Relaxed structures from a DFT study of an adlayer of Me-amd on Ni/Si-terminated NiSi(010) (axes b < a < c)

They can include metastable forms and reference structures, such as a clean host or a free molecule. Learned potentials proposed many of the starting structures, and made any amorphous part.

A slab (C20H45N10Ni60Si60), relaxed in rev-vdW-DF2 with the first 48 atoms held:
195
Lattice="15.2252 0 0 -4.7476 11.3801 0 0 0 25" pbc="T T F"
Ni 6.304 1.151 6
Ni 13.917 1.151 6
Ni 0.941 2.584 6
Ni 8.554 2.584 6
Si 3.21 2.788 6
Si 10.822 2.788 6
Si -1.292 3.429 6
Si 6.32 3.429 6
Ni 2.184 4.944 6
Ni 9.797 4.944 6
Ni 4.434 6.378 6
Ni 12.046 6.378 6
Si -0.91 6.582 6
Si 6.702 6.582 6
Si 2.2 7.222 6
Si 9.813 7.222 6
Ni -1.936 8.738 6
Ni 5.677 8.738 6
Ni 0.314 10.171 6
Ni 7.926 10.171 6
Si 2.582 10.375 6
Si 10.195 10.375 6
Si -1.92 11.015 6
Si 5.693 11.015 6
Si 4.785 0.365 7.682
Si 12.397 0.365 7.682
Si 0.283 1.005 7.682
Si 7.895 1.005 7.682
Ni 2.552 1.209 7.682
Ni 10.164 1.209 7.682
Ni 4.801 2.643 7.682
Ni 12.414 2.643 7.682
Si 0.665 4.158 7.682
Si 8.277 4.158 7.682
Si 3.775 4.798 7.682
Si 11.388 4.798 7.682
Ni -1.569 5.003 7.682
Ni 6.044 5.003 7.682
Ni 0.681 6.436 7.682
Ni 8.294 6.436 7.682
Si 4.157 7.952 7.682
Si 11.77 7.952 7.682
Si -0.345 8.592 7.682
Si 7.268 8.592 7.682
Ni 1.924 8.796 7.682
Ni 9.537 8.796 7.682
Ni -3.439 10.229 7.682
Ni 4.174 10.229 7.682
Ni 6.276 1.161 9.338
Ni 0.957 2.566 9.346
Si 10.801 2.774 9.345
Si -0.918 6.573 9.347
Si 2.185 7.199 9.345
Si 2.576 10.361 9.345
Si 5.685 11.003 9.346
Ni 13.927 1.141 9.37
Ni 8.531 2.574 9.374
Si 3.223 2.746 9.381
Si -1.306 3.424 9.35
Si 6.277 3.445 9.379
Ni 2.179 4.922 9.384
Ni 9.783 4.95 9.379
Ni 4.438 6.371 9.387
Ni 12.039 6.379 9.378
Si 6.707 6.549 9.373
Si 9.787 7.237 9.375
Ni -1.947 8.746 9.388
Ni 5.682 8.726 9.389
Ni 0.302 10.165 9.357
Ni 7.94 10.166 9.39
Si 10.211 10.348 9.382
Si -1.948 11.033 9.384
Si 4.755 0.381 10.983
Si 12.34 0.43 10.976
Si 7.892 0.928 10.955
Si 0.354 0.997 10.998
Ni 12.398 2.676 11.041
Si 0.591 4.16 10.969
Si 8.205 4.195 10.968
Si 11.445 4.739 10.963
Si 3.841 4.752 10.983
Si 4.081 8.007 10.978
Si 11.715 7.989 10.989
Si -0.297 8.542 10.984
Si 7.346 8.544 10.987
Ni 1.932 8.788 11.039
Ni 10.152 1.182 11.057
Ni 4.784 2.65 11.122
Ni -1.541 4.996 11.062
Ni 0.654 6.443 11.058
Ni 8.285 6.446 11.108
Ni -3.442 10.257 11.122
Ni 4.159 10.261 11.055
Ni 2.608 1.178 11.178
Ni 6.072 4.995 11.173
Ni 9.588 8.777 11.157
Ni 13.895 1.172 12.402
Ni 8.445 2.546 12.389
Ni 9.797 4.806 12.407
Ni 2.163 4.892 12.368
Ni 12.007 6.342 12.432
Ni 4.372 6.397 12.446
Ni -1.947 8.627 12.435
Ni 5.66 8.745 12.383
Ni 7.92 10.178 12.412
Ni 6.284 1.048 12.466
Ni 0.94 2.591 12.489
Ni 0.262 10.139 12.462
Si 10.692 2.731 12.633
Si 2.192 7.113 12.638
Si 3.195 2.913 12.738
Si 6.319 3.282 12.706
Si -1.184 3.383 12.7
Si -0.942 6.621 12.682
Si 6.647 6.723 12.684
Si 9.833 7.04 12.693
Si 2.506 10.427 12.675
Si 10.156 10.54 12.685
Si -1.901 10.848 12.733
Si 5.803 10.99 12.657
N 10.976 2.333 14.442
N 1.71 7.453 14.418
N 10.417 0.05 14.479
H 11.653 4.288 14.511
N -0.417 6.454 14.477
N 7.108 6.668 14.516
N 9.397 7.277 14.511
H 3.457 8.573 14.473
N 10.573 10.643 14.527
N 3.657 3.012 14.574
N 5.992 3.384 14.553
H 5.044 6.375 14.637
H 5.514 9.365 14.641
N -2.314 11.02 14.567
H 1.574 3.158 14.725
H 8.046 3.746 14.672
H -2.38 5.839 14.672
H 11.391 7.88 14.674
H 8.524 10.246 14.668
H -0.233 10.95 14.727
C 10.648 1.214 15.102
C 0.679 6.922 15.088
C 8.259 6.949 15.149
C 4.841 3.134 15.2
C 11.322 3.522 15.223
C 2.752 8.132 15.188
C -3.506 10.9 15.178
C 7.241 3.377 15.329
C -1.496 5.944 15.319
C 5.895 6.522 15.33
C 10.591 7.51 15.332
C 5.467 10.243 15.312
C 9.326 10.66 15.307
C 2.442 3.08 15.404
C -1.103 11.016 15.403
H 13.779 0.313 15.567
H 7.517 2.353 15.64
H -1.256 4.95 15.733
H 10.451 3.936 15.765
H 10.949 6.577 15.801
H 3.318 7.437 15.833
H 2.33 8.945 15.802
H 4.482 10.251 15.808
H 12.139 3.315 15.934
H 5.694 7.426 15.928
H 3.749 0.559 15.994
H 2.301 2.181 16.026
H 2.447 3.976 16.05
H 5.937 5.65 15.998
H -1.755 6.642 16.134
H 10.405 8.249 16.126
H -1.075 10.143 16.077
H 6.263 10.13 16.07
H 7.18 4.019 16.223
H 9.397 10.056 16.226
C 10.552 1.254 16.608
C 0.731 6.863 16.597
C 4.907 2.98 16.703
C 8.296 6.919 16.661
C -3.584 11.076 16.679
H 0.367 0.41 16.933
H 9.767 0.579 16.97
H 5.72 2.292 16.975
H 10.329 2.261 16.971
H 0.299 5.924 16.963
H 9.191 6.391 17.016
H 1.754 6.938 16.973
H 0.148 7.689 17.041
H 2.099 0.064 17.104
H 11.502 0.935 17.073
H 3.976 2.592 17.123
H 7.42 6.43 17.092
H 8.341 7.944 17.07
H 5.119 3.943 17.198
H -3.827 10.124 17.179

A slab (C20H45N10Ni60Si60), relaxed in rev-vdW-DF2 with the first 48 atoms held:
195
Lattice="15.2252 0 0 -4.7476 11.3801 0 0 0 25" pbc="T T F"
Ni 6.304 1.151 6
Ni 13.917 1.151 6
Ni 0.941 2.584 6
Ni 8.554 2.584 6
Si 3.21 2.788 6
Si 10.822 2.788 6
Si -1.292 3.429 6
Si 6.32 3.429 6
Ni 2.184 4.944 6
Ni 9.797 4.944 6
Ni 4.434 6.378 6
Ni 12.046 6.378 6
Si -0.91 6.582 6
Si 6.702 6.582 6
Si 2.2 7.222 6
Si 9.813 7.222 6
Ni -1.936 8.738 6
Ni 5.677 8.738 6
Ni 0.314 10.171 6
Ni 7.926 10.171 6
Si 2.582 10.375 6
Si 10.195 10.375 6
Si -1.92 11.015 6
Si 5.693 11.015 6
Si 4.785 0.365 7.682
Si 12.397 0.365 7.682
Si 0.283 1.005 7.682
Si 7.895 1.005 7.682
Ni 2.552 1.209 7.682
Ni 10.164 1.209 7.682
Ni 4.801 2.643 7.682
Ni 12.414 2.643 7.682
Si 0.665 4.158 7.682
Si 8.277 4.158 7.682
Si 3.775 4.798 7.682
Si 11.388 4.798 7.682
Ni -1.569 5.003 7.682
Ni 6.044 5.003 7.682
Ni 0.681 6.436 7.682
Ni 8.294 6.436 7.682
Si 4.157 7.952 7.682
Si 11.77 7.952 7.682
Si -0.345 8.592 7.682
Si 7.268 8.592 7.682
Ni 1.924 8.796 7.682
Ni 9.537 8.796 7.682
Ni -3.439 10.229 7.682
Ni 4.174 10.229 7.682
Ni 6.276 1.161 9.338
Ni 0.957 2.566 9.346
Si 10.801 2.774 9.345
Si -0.918 6.573 9.347
Si 2.185 7.199 9.345
Si 2.576 10.361 9.345
Si 5.685 11.003 9.346
Ni 13.927 1.141 9.37
Ni 8.531 2.574 9.374
Si 3.224 2.746 9.381
Si -1.305 3.424 9.35
Si 6.277 3.445 9.379
Ni 2.179 4.922 9.384
Ni 9.783 4.951 9.379
Ni 4.438 6.371 9.387
Ni 12.039 6.379 9.378
Si 6.707 6.549 9.373
Si 9.787 7.237 9.375
Ni -1.947 8.746 9.388
Ni 5.682 8.726 9.389
Ni 0.302 10.165 9.357
Ni 7.94 10.167 9.39
Si 10.211 10.348 9.382
Si -1.948 11.033 9.384
Si 4.755 0.381 10.983
Si 12.34 0.43 10.976
Si 7.892 0.927 10.955
Si 0.354 0.997 10.998
Ni 12.398 2.676 11.041
Si 0.591 4.16 10.97
Si 8.205 4.196 10.967
Si 11.446 4.739 10.963
Si 3.841 4.752 10.983
Si 4.081 8.007 10.978
Si 11.715 7.989 10.989
Si -0.297 8.542 10.984
Si 7.347 8.544 10.987
Ni 1.932 8.788 11.039
Ni 10.152 1.182 11.057
Ni 4.784 2.65 11.122
Ni -1.541 4.996 11.062
Ni 0.654 6.443 11.058
Ni 8.285 6.446 11.108
Ni -3.442 10.257 11.122
Ni 4.159 10.261 11.055
Ni 2.608 1.178 11.178
Ni 6.072 4.995 11.173
Ni 9.588 8.777 11.157
Ni 13.895 1.173 12.402
Ni 8.445 2.546 12.389
Ni 9.797 4.806 12.406
Ni 2.164 4.892 12.368
Ni 12.007 6.342 12.432
Ni 4.373 6.397 12.446
Ni -1.947 8.627 12.435
Ni 5.66 8.745 12.383
Ni 7.921 10.178 12.412
Ni 6.284 1.048 12.466
Ni 0.941 2.591 12.49
Ni 0.263 10.139 12.462
Si 10.692 2.732 12.632
Si 2.192 7.113 12.638
Si 3.196 2.913 12.738
Si 6.32 3.282 12.706
Si -1.184 3.384 12.7
Si -0.942 6.621 12.682
Si 6.647 6.723 12.684
Si 9.833 7.04 12.693
Si 2.506 10.427 12.675
Si 10.156 10.54 12.685
Si -1.901 10.848 12.734
Si 5.804 10.99 12.657
N 10.977 2.334 14.442
N 1.71 7.455 14.418
N 10.418 0.051 14.479
H 11.655 4.289 14.51
N -0.416 6.456 14.477
N 7.109 6.669 14.516
N 9.397 7.278 14.511
H 3.46 8.571 14.471
N 10.574 10.645 14.527
N 3.659 3.012 14.574
N 5.994 3.385 14.553
H 5.045 6.372 14.637
H 5.513 9.366 14.641
N -2.314 11.02 14.567
H 1.576 3.157 14.726
H 8.047 3.749 14.671
H -2.38 5.841 14.672
H 11.392 7.88 14.672
H 8.524 10.249 14.669
H -0.232 10.946 14.728
C 10.648 1.215 15.101
C 0.678 6.925 15.088
C 8.26 6.952 15.149
C 4.843 3.135 15.2
C 11.324 3.523 15.222
C 2.753 8.133 15.187
C -3.505 10.902 15.178
C 7.244 3.379 15.328
C -1.496 5.948 15.32
C 5.896 6.522 15.33
C 10.591 7.513 15.332
C 5.466 10.245 15.313
C 9.327 10.663 15.308
C 2.445 3.081 15.405
C -1.102 11.016 15.403
H 13.78 0.317 15.566
H 7.52 2.355 15.639
H -1.257 4.954 15.735
H 10.453 3.938 15.764
H 10.949 6.58 15.802
H 3.318 7.438 15.833
H 2.333 8.948 15.799
H 4.482 10.253 15.808
H 12.141 3.316 15.933
H 5.692 7.427 15.926
H 3.751 0.56 15.992
H 2.304 2.183 16.027
H 2.449 3.977 16.049
H 5.94 5.652 16
H -1.756 6.647 16.133
H 10.406 8.253 16.123
H -1.076 10.144 16.08
H 6.262 10.131 16.071
H 7.183 4.022 16.221
H 9.397 10.061 16.227
C 10.552 1.255 16.608
C 0.729 6.87 16.597
C 4.91 2.981 16.703
C 8.296 6.924 16.661
C -3.583 11.08 16.678
H 0.368 0.414 16.933
H 9.764 0.583 16.968
H 5.724 2.293 16.975
H 10.332 2.263 16.971
H 0.299 5.93 16.965
H 9.19 6.394 17.016
H 1.751 6.948 16.975
H 0.142 7.694 17.039
H 2.1 0.068 17.104
H 11.5 0.933 17.073
H 3.979 2.593 17.123
H 7.42 6.439 17.093
H 8.345 7.949 17.067
H 5.121 3.945 17.197
H -3.827 10.128 17.18

A slab (C24H54N12Ni60Si60), relaxed in rev-vdW-DF2 with the first 48 atoms held:
210
Lattice="15.2252 0 0 -4.7476 11.3801 0 0 0 25" pbc="T T F"
Ni 6.304 1.151 6
Ni 13.917 1.151 6
Ni 0.941 2.584 6
Ni 8.554 2.584 6
Si 3.21 2.788 6
Si 10.822 2.788 6
Si -1.292 3.429 6
Si 6.32 3.429 6
Ni 2.184 4.944 6
Ni 9.797 4.944 6
Ni 4.434 6.378 6
Ni 12.046 6.378 6
Si -0.91 6.582 6
Si 6.702 6.582 6
Si 2.2 7.222 6
Si 9.813 7.222 6
Ni -1.936 8.738 6
Ni 5.677 8.738 6
Ni 0.314 10.171 6
Ni 7.926 10.171 6
Si 2.582 10.375 6
Si 10.195 10.375 6
Si -1.92 11.015 6
Si 5.693 11.015 6
Si 4.785 0.365 7.682
Si 12.397 0.365 7.682
Si 0.283 1.005 7.682
Si 7.895 1.005 7.682
Ni 2.552 1.209 7.682
Ni 10.164 1.209 7.682
Ni 4.801 2.643 7.682
Ni 12.414 2.643 7.682
Si 0.665 4.158 7.682
Si 8.277 4.158 7.682
Si 3.775 4.798 7.682
Si 11.388 4.798 7.682
Ni -1.569 5.003 7.682
Ni 6.044 5.003 7.682
Ni 0.681 6.436 7.682
Ni 8.294 6.436 7.682
Si 4.157 7.952 7.682
Si 11.77 7.952 7.682
Si -0.345 8.592 7.682
Si 7.268 8.592 7.682
Ni 1.924 8.796 7.682
Ni 9.537 8.796 7.682
Ni -3.439 10.229 7.682
Ni 4.174 10.229 7.682
Ni 6.301 1.146 9.382
Ni 13.914 1.146 9.382
Ni 0.947 2.574 9.375
Ni 8.56 2.574 9.375
Si 3.219 2.759 9.372
Si 10.832 2.759 9.372
Si -1.327 3.432 9.37
Si 6.285 3.432 9.371
Ni 2.18 4.947 9.373
Ni 9.793 4.947 9.373
Ni 4.432 6.376 9.376
Ni 12.045 6.376 9.376
Si -0.919 6.554 9.361
Si 6.694 6.554 9.361
Si 2.174 7.233 9.365
Si 9.787 7.233 9.365
Ni -1.95 8.738 9.381
Ni 5.663 8.738 9.381
Ni 0.311 10.16 9.373
Ni 7.923 10.16 9.373
Si 2.581 10.348 9.364
Si 10.193 10.348 9.364
Si -1.951 11.02 9.364
Si 5.662 11.02 9.364
Si 0.588 4.198 10.937
Si 8.201 4.198 10.937
Si 3.855 4.746 10.946
Si 11.468 4.746 10.946
Si 4.708 0.394 10.956
Si 12.321 0.394 10.956
Si 0.358 0.956 10.972
Si 7.971 0.956 10.972
Si 4.088 7.986 10.977
Si 11.7 7.986 10.977
Si -0.298 8.549 10.973
Si 7.314 8.549 10.974
Ni 2.596 1.192 11.13
Ni 10.209 1.192 11.13
Ni 4.799 2.662 11.109
Ni 12.411 2.661 11.109
Ni 0.652 6.469 11.072
Ni 8.265 6.469 11.072
Ni 1.94 8.787 11.134
Ni 9.553 8.787 11.134
Ni -3.456 10.24 11.094
Ni 4.157 10.24 11.094
Ni -1.531 4.982 11.169
Ni 6.082 4.982 11.169
Ni 2.16 4.905 12.304
Ni 9.773 4.905 12.304
Ni 6.28 1.061 12.353
Ni 13.893 1.061 12.354
Ni 0.962 2.591 12.405
Ni 8.575 2.591 12.404
Ni 4.397 6.362 12.43
Ni 12.01 6.362 12.431
Ni -1.956 8.655 12.416
Ni 5.657 8.655 12.417
Ni 0.227 10.167 12.451
Ni 7.84 10.167 12.451
Si 3.21 2.968 12.718
Si 10.822 2.967 12.717
Si -1.209 3.262 12.679
Si 6.405 3.262 12.68
Si -0.931 6.673 12.699
Si 6.681 6.673 12.699
Si 2.225 7.091 12.659
Si 9.838 7.091 12.659
Si 2.517 10.46 12.666
Si 10.13 10.46 12.666
Si -1.948 10.873 12.702
Si 5.664 10.873 12.702
N 6.058 3.102 14.54
N 13.67 3.108 14.54
N 3.733 3.34 14.538
N 11.344 3.338 14.538
N -0.386 6.545 14.509
N 7.225 6.543 14.509
N 1.858 7.286 14.498
N 9.469 7.285 14.499
N 2.912 10.473 14.509
N 10.525 10.473 14.509
N -2.456 11.195 14.492
N 5.157 11.195 14.493
H 4.221 0.573 14.633
H 11.836 0.567 14.635
H 0.445 2.591 14.589
H 8.055 2.572 14.589
H 3.88 7.779 14.57
H 11.49 7.779 14.572
H 0.87 10.063 14.592
H 8.482 10.068 14.593
H 1.858 4.227 14.662
H 9.465 4.217 14.661
H -2.343 5.863 14.696
H 5.269 5.859 14.694
C 0.748 6.893 15.142
C 8.359 6.89 15.142
C -3.581 10.859 15.141
C 4.031 10.86 15.141
C 4.89 3.16 15.191
C 12.502 3.162 15.19
C 3.427 0.233 15.311
C 11.04 0.23 15.313
C 7.238 2.746 15.313
C -0.373 2.758 15.313
C 10.219 3.802 15.349
C 3.09 7.47 15.272
C 10.701 7.468 15.274
C 1.677 10.366 15.288
C 9.29 10.367 15.289
C 2.61 3.808 15.35
C -1.535 6.222 15.355
C 6.077 6.216 15.354
H 3.41 6.529 15.746
H 11.021 6.526 15.746
H 1.392 11.336 15.726
H 9.008 11.337 15.729
H -0.51 1.831 15.892
H 7.096 1.821 15.894
H 2.138 2.997 15.934
H 9.75 2.989 15.933
H -1.905 7.112 15.894
H 5.707 7.103 15.897
H -0.919 10.779 15.913
H 6.692 10.774 15.915
H 3.153 1.053 15.99
H 10.769 1.051 15.991
H -0.081 3.567 16.008
H 7.536 3.554 16.006
H 2.926 4.6 16.047
H 10.532 4.594 16.047
H -1.3 5.437 16.087
H 6.314 5.427 16.082
H 2.998 8.238 16.054
H 10.607 8.234 16.057
H 1.727 9.615 16.092
H 9.338 9.615 16.091
C 4.909 2.994 16.696
C 12.521 3 16.695
C 0.742 6.838 16.654
C 8.353 6.832 16.653
C -3.559 10.931 16.651
C 4.053 10.932 16.651
H 1.316 0.59 16.999
H 8.946 0.589 16.999
H 5.376 2.033 16.964
H 13.002 2.047 16.967
H 0.555 5.812 17.009
H 8.166 5.805 17.007
H 4.897 10.346 17.047
H -2.706 10.359 17.047
H 3.909 3.009 17.135
H 11.52 3 17.133
H 1.683 7.174 17.093
H 9.294 7.166 17.094
H -0.069 7.466 17.056
H 7.543 7.459 17.058
H 10.754 10.54 17.106
H 3.134 10.557 17.106
H 5.51 3.778 17.184
H 13.108 3.794 17.184

A slab (C24H54N12Ni60Si60), relaxed in rev-vdW-DF2 with the first 48 atoms held:
210
Lattice="15.2252 0 0 -4.7476 11.3801 0 0 0 25" pbc="T T F"
Ni 6.304 1.151 6
Ni 13.917 1.151 6
Ni 0.941 2.584 6
Ni 8.554 2.584 6
Si 3.21 2.788 6
Si 10.822 2.788 6
Si -1.292 3.429 6
Si 6.32 3.429 6
Ni 2.184 4.944 6
Ni 9.797 4.944 6
Ni 4.434 6.378 6
Ni 12.046 6.378 6
Si -0.91 6.582 6
Si 6.702 6.582 6
Si 2.2 7.222 6
Si 9.813 7.222 6
Ni -1.936 8.738 6
Ni 5.677 8.738 6
Ni 0.314 10.171 6
Ni 7.926 10.171 6
Si 2.582 10.375 6
Si 10.195 10.375 6
Si -1.92 11.015 6
Si 5.693 11.015 6
Si 4.785 0.365 7.682
Si 12.397 0.365 7.682
Si 0.283 1.005 7.682
Si 7.895 1.005 7.682
Ni 2.552 1.209 7.682
Ni 10.164 1.209 7.682
Ni 4.801 2.643 7.682
Ni 12.414 2.643 7.682
Si 0.665 4.158 7.682
Si 8.277 4.158 7.682
Si 3.775 4.798 7.682
Si 11.388 4.798 7.682
Ni -1.569 5.003 7.682
Ni 6.044 5.003 7.682
Ni 0.681 6.436 7.682
Ni 8.294 6.436 7.682
Si 4.157 7.952 7.682
Si 11.77 7.952 7.682
Si -0.345 8.592 7.682
Si 7.268 8.592 7.682
Ni 1.924 8.796 7.682
Ni 9.537 8.796 7.682
Ni -3.439 10.229 7.682
Ni 4.174 10.229 7.682
Ni 0.931 2.558 9.309
Ni 8.555 2.552 9.315
Si 3.165 2.781 9.318
Si 10.799 2.772 9.33
Si -1.291 3.418 9.346
Si 6.333 3.4 9.324
Si 6.717 6.594 9.336
Ni 6.301 1.132 9.367
Ni 13.921 1.144 9.399
Ni 9.772 4.92 9.401
Ni 2.147 4.953 9.369
Ni 4.429 6.415 9.382
Ni 12.053 6.369 9.377
Si -0.893 6.569 9.359
Si 9.802 7.209 9.36
Si 2.175 7.257 9.399
Ni -1.922 8.734 9.392
Ni 5.677 8.74 9.396
Ni 0.332 10.158 9.38
Ni 7.928 10.162 9.38
Si 2.611 10.349 9.418
Si 10.199 10.371 9.373
Si -1.959 11.018 9.37
Si 5.634 11.007 9.375
Si 4.692 0.399 10.933
Si 3.831 4.766 10.909
Ni 6.085 5.016 10.938
Si 12.317 0.407 10.956
Si 7.907 1.081 11.033
Ni 4.726 2.676 10.974
Ni 12.357 2.655 11.019
Si 0.64 4.071 11.041
Si 11.444 4.736 10.967
Ni -1.528 4.981 11.031
Si 4.114 8.045 11.019
Si 11.718 7.999 10.967
Si -0.232 8.532 10.992
Si 7.363 8.502 10.971
Si 0.351 1.097 11.067
Ni 2.561 1.211 11.135
Ni 10.151 1.197 11.088
Si 8.231 4.056 11.05
Ni 0.689 6.399 11.087
Ni 8.296 6.385 11.085
Ni 9.597 8.768 11.11
Ni -3.46 10.273 11.093
Ni 1.99 8.828 11.245
Ni 4.123 10.329 11.232
Ni 13.848 1.156 12.391
Ni 6.136 1.252 12.353
Ni 2.241 4.806 12.392
Ni 9.819 4.793 12.432
Ni 4.446 6.344 12.394
Ni 12.032 6.351 12.404
Ni -1.922 8.642 12.376
Ni 5.715 8.704 12.417
Ni 7.944 10.144 12.367
Ni 0.241 10.203 12.448
Si -1.26 3.37 12.594
Si 6.263 3.497 12.575
Si 9.844 7.037 12.647
Si 10.658 2.71 12.696
Si 3.204 2.79 12.733
Si -0.919 6.635 12.667
Si 6.693 6.666 12.671
Si 2.242 7.011 12.662
Si 10.154 10.536 12.658
Si -1.933 10.87 12.686
Si 5.858 10.963 12.67
Ni 8.344 2.527 12.79
Ni 0.895 2.609 12.817
Si 2.446 10.724 12.789
N 11.23 2.277 14.435
H 5.426 1.664 14.533
N 3.499 2.482 14.538
H 11.492 4.331 14.546
N -0.46 6.452 14.49
N 7.207 6.481 14.481
N 1.848 6.909 14.515
N 9.423 7.288 14.473
N 10.547 10.574 14.503
N -2.332 10.821 14.529
N 5.924 11.375 14.499
H 5.352 5.563 14.643
H -2.498 6.125 14.586
H 11.43 7.825 14.595
H 8.474 10.703 14.57
N 2.801 11.006 14.627
N 8.22 1.902 14.711
H 3.876 7.291 14.712
H 5.193 9.432 14.688
H -0.259 10.894 14.686
N 1.204 2.469 14.783
H 1.906 9.132 14.757
H 8.645 3.936 14.911
C 11.091 1.118 15.095
H -0.808 2.099 15.096
C 0.704 6.579 15.134
C 8.323 6.868 15.117
C 4.798 2.315 15.169
C 11.682 3.451 15.181
C -3.509 10.656 15.154
C 7.837 0.786 15.3
C 2.398 2.563 15.334
H 5.341 3.271 15.276
C 6.112 5.988 15.315
C -1.659 6.225 15.293
C 3.073 6.84 15.312
C 10.628 7.508 15.276
C 5.722 10.173 15.315
C 9.307 10.594 15.289
C -1.12 10.664 15.337
H 12.761 3.403 15.386
C 2.286 9.905 15.435
H 3.354 5.792 15.51
C 8.365 3.09 15.554
H 6.677 9.71 15.62
C 0.043 2.504 15.658
H -0.997 9.621 15.685
H 10.946 6.581 15.783
H -1.603 5.297 15.882
H 5.647 6.797 15.904
H 9.142 9.662 15.853
H 14.028 0.067 15.982
H -0.219 3.538 15.96
H 6.446 5.196 16.002
H -1.871 7.077 15.964
H 10.487 8.287 16.036
H 7.423 3.346 16.072
H 11.134 3.59 16.129
H 3.068 9.457 16.07
H 1.448 10.204 16.087
H 4.709 1.841 16.157
H 5.114 10.382 16.207
H -1.105 11.339 16.207
H 9.149 2.982 16.329
H 2.99 7.38 16.267
C 11.453 1.089 16.562
H 0.176 1.904 16.578
C 0.763 6.368 16.631
C 8.339 6.781 16.627
C -3.477 10.515 16.66
C 7.648 0.746 16.809
H 12.349 1.693 16.754
C 2.593 2.85 16.81
H 11.647 0.072 16.915
H 1.571 5.67 16.89
H 8.519 5.739 16.949
H -2.827 9.673 16.948
H 3.439 3.538 16.955
H -0.167 5.977 17.044
H 1.693 0.035 17.131
H 6.577 0.814 17.069
H 7.377 7.09 17.052
H 0.984 7.321 17.142
H 9.12 7.4 17.074
H 10.76 10.344 17.09
H 10.64 1.51 17.178
H 1.698 3.312 17.241
H 3.273 11.191 17.246
H 8.157 1.575 17.307
H 2.813 1.945 17.402
